Relaxed structures: BeTe

Hydrostatic pressure was applied to BeTe. The atoms and the lattice relaxed at each pressure.

BeTe (P63/mmc), unstable to distortion according to a learned potential, relaxed in r2SCAN (VASP):
{"group": "P6_3/mmc", "cell": {"a": 3.855, "c": 6.035}, "sites": [["Be", "2a", 0, 0, 0], ["Te", "2c", "1/3", "2/3", 0.25]]}

BeTe (P63/mmc), unstable to distortion according to a learned potential, relaxed in WC (GPAW):
{"group": "P6_3/mmc", "cell": {"a": 3.809, "c": 5.995}, "sites": [["Be", "2a", 0, 0, 0], ["Te", "2c", "1/3", "2/3", 0.25]]}

BeTe (P63/mmc), unstable to distortion according to a learned potential, relaxed in N12 (VASP):
{"group": "P6_3/mmc", "cell": {"a": 3.801, "c": 5.937}, "sites": [["Be", "2a", 0, 0, 0], ["Te", "2c", "1/3", "2/3", 0.25]]}

BeTe (P63/mmc), unstable to distortion according to a learned potential, relaxed in SCAN (VASP):
{"group": "P6_3/mmc", "cell": {"a": 3.843, "c": 5.972}, "sites": [["Be", "2a", 0, 0, 0], ["Te", "2c", "1/3", "2/3", 0.25]]}

BeTe (P63/mmc), unstable to distortion according to a learned potential, relaxed in HSE06 (VASP):
{"group": "P6_3/mmc", "cell": {"a": 3.831, "c": 5.979}, "sites": [["Be", "2a", 0, 0, 0], ["Te", "2c", "1/3", "2/3", 0.25]]}

BeTe (P63/mmc), unstable to distortion according to a learned potential, relaxed in HSE03 (VASP):
{"group": "P6_3/mmc", "cell": {"a": 3.831, "c": 5.987}, "sites": [["Be", "2a", 0, 0, 0], ["Te", "2c", "1/3", "2/3", 0.25]]}

BeTe (P63/mmc), at 5 GPa, relaxed in r2SCAN (VASP):
{"group": "P6_3/mmc", "cell": {"a": 3.771, "c": 5.917}, "sites": [["Be", "2a", 0, 0, 0], ["Te", "2c", "1/3", "2/3", 0.25]]}

BeTe (P63/mmc), at 5 GPa, relaxed in PBEsol (Quantum ESPRESSO):
{"group": "P6_3/mmc", "cell": {"a": 3.731, "c": 5.845}, "sites": [["Be", "2a", 0, 0, 0], ["Te", "2c", "1/3", "2/3", 0.25]]}

BeTe (P63/mmc), at 5 GPa, relaxed in WC (GPAW):
{"group": "P6_3/mmc", "cell": {"a": 3.728, "c": 5.888}, "sites": [["Be", "2a", 0, 0, 0], ["Te", "2c", "1/3", "2/3", 0.25]]}

BeTe (P63/mmc), at 5 GPa, relaxed in N12 (VASP):
{"group": "P6_3/mmc", "cell": {"a": 3.717, "c": 5.836}, "sites": [["Be", "2a", 0, 0, 0], ["Te", "2c", "1/3", "2/3", 0.25]]}

BeTe (P63/mmc), at 5 GPa, relaxed in SCAN (VASP):
{"group": "P6_3/mmc", "cell": {"a": 3.761, "c": 5.852}, "sites": [["Be", "2a", 0, 0, 0], ["Te", "2c", "1/3", "2/3", 0.25]]}

BeTe (P63/mmc), at 5 GPa, relaxed in HSE06 (VASP):
{"group": "P6_3/mmc", "cell": {"a": 3.748, "c": 5.875}, "sites": [["Be", "2a", 0, 0, 0], ["Te", "2c", "1/3", "2/3", 0.25]]}

BeTe (P63/mmc), at 5 GPa, relaxed in HSE03 (VASP):
{"group": "P6_3/mmc", "cell": {"a": 3.75, "c": 5.879}, "sites": [["Be", "2a", 0, 0, 0], ["Te", "2c", "1/3", "2/3", 0.25]]}

BeTe (P63/mmc), at 10 GPa, relaxed in r2SCAN (VASP):
{"group": "P6_3/mmc", "cell": {"a": 3.704, "c": 5.826}, "sites": [["Be", "2a", 0, 0, 0], ["Te", "2c", "1/3", "2/3", 0.25]]}

BeTe (P63/mmc), at 10 GPa, relaxed in PBEsol (Quantum ESPRESSO):
{"group": "P6_3/mmc", "cell": {"a": 3.669, "c": 5.76}, "sites": [["Be", "2a", 0, 0, 0], ["Te", "2c", "1/3", "2/3", 0.25]]}

BeTe (P63/mmc), at 10 GPa, relaxed in WC (GPAW):
{"group": "P6_3/mmc", "cell": {"a": 3.664, "c": 5.805}, "sites": [["Be", "2a", 0, 0, 0], ["Te", "2c", "1/3", "2/3", 0.25]]}

BeTe (P63/mmc), at 10 GPa, relaxed in N12 (VASP):
{"group": "P6_3/mmc", "cell": {"a": 3.649, "c": 5.757}, "sites": [["Be", "2a", 0, 0, 0], ["Te", "2c", "1/3", "2/3", 0.25]]}

BeTe (P63/mmc), at 10 GPa, relaxed in SCAN (VASP):
{"group": "P6_3/mmc", "cell": {"a": 3.697, "c": 5.758}, "sites": [["Be", "2a", 0, 0, 0], ["Te", "2c", "1/3", "2/3", 0.25]]}

BeTe (P63/mmc), at 10 GPa, relaxed in HSE06 (VASP):
{"group": "P6_3/mmc", "cell": {"a": 3.683, "c": 5.791}, "sites": [["Be", "2a", 0, 0, 0], ["Te", "2c", "1/3", "2/3", 0.25]]}

BeTe (P63/mmc), at 10 GPa, relaxed in HSE03 (VASP):
{"group": "P6_3/mmc", "cell": {"a": 3.684, "c": 5.796}, "sites": [["Be", "2a", 0, 0, 0], ["Te", "2c", "1/3", "2/3", 0.25]]}

BeTe (P63/mmc), at 20 GPa, relaxed in r2SCAN (VASP):
{"group": "P6_3/mmc", "cell": {"a": 3.601, "c": 5.692}, "sites": [["Be", "2a", 0, 0, 0], ["Te", "2c", "1/3", "2/3", 0.25]]}

BeTe (P63/mmc), at 20 GPa, relaxed in PBEsol (Quantum ESPRESSO):
{"group": "P6_3/mmc", "cell": {"a": 3.57, "c": 5.636}, "sites": [["Be", "2a", 0, 0, 0], ["Te", "2c", "1/3", "2/3", 0.25]]}

BeTe (P63/mmc), at 20 GPa, relaxed in WC (GPAW):
{"group": "P6_3/mmc", "cell": {"a": 3.561, "c": 5.682}, "sites": [["Be", "2a", 0, 0, 0], ["Te", "2c", "1/3", "2/3", 0.25]]}

BeTe (P63/mmc), at 20 GPa, relaxed in SCAN (VASP):
{"group": "P6_3/mmc", "cell": {"a": 3.591, "c": 5.633}, "sites": [["Be", "2a", 0, 0, 0], ["Te", "2c", "1/3", "2/3", 0.25]]}

BeTe (P63/mmc), at 20 GPa, relaxed in HSE06 (VASP):
{"group": "P6_3/mmc", "cell": {"a": 3.581, "c": 5.663}, "sites": [["Be", "2a", 0, 0, 0], ["Te", "2c", "1/3", "2/3", 0.25]]}

BeTe (P63/mmc), at 20 GPa, relaxed in HSE03 (VASP):
{"group": "P6_3/mmc", "cell": {"a": 3.58, "c": 5.67}, "sites": [["Be", "2a", 0, 0, 0], ["Te", "2c", "1/3", "2/3", 0.25]]}
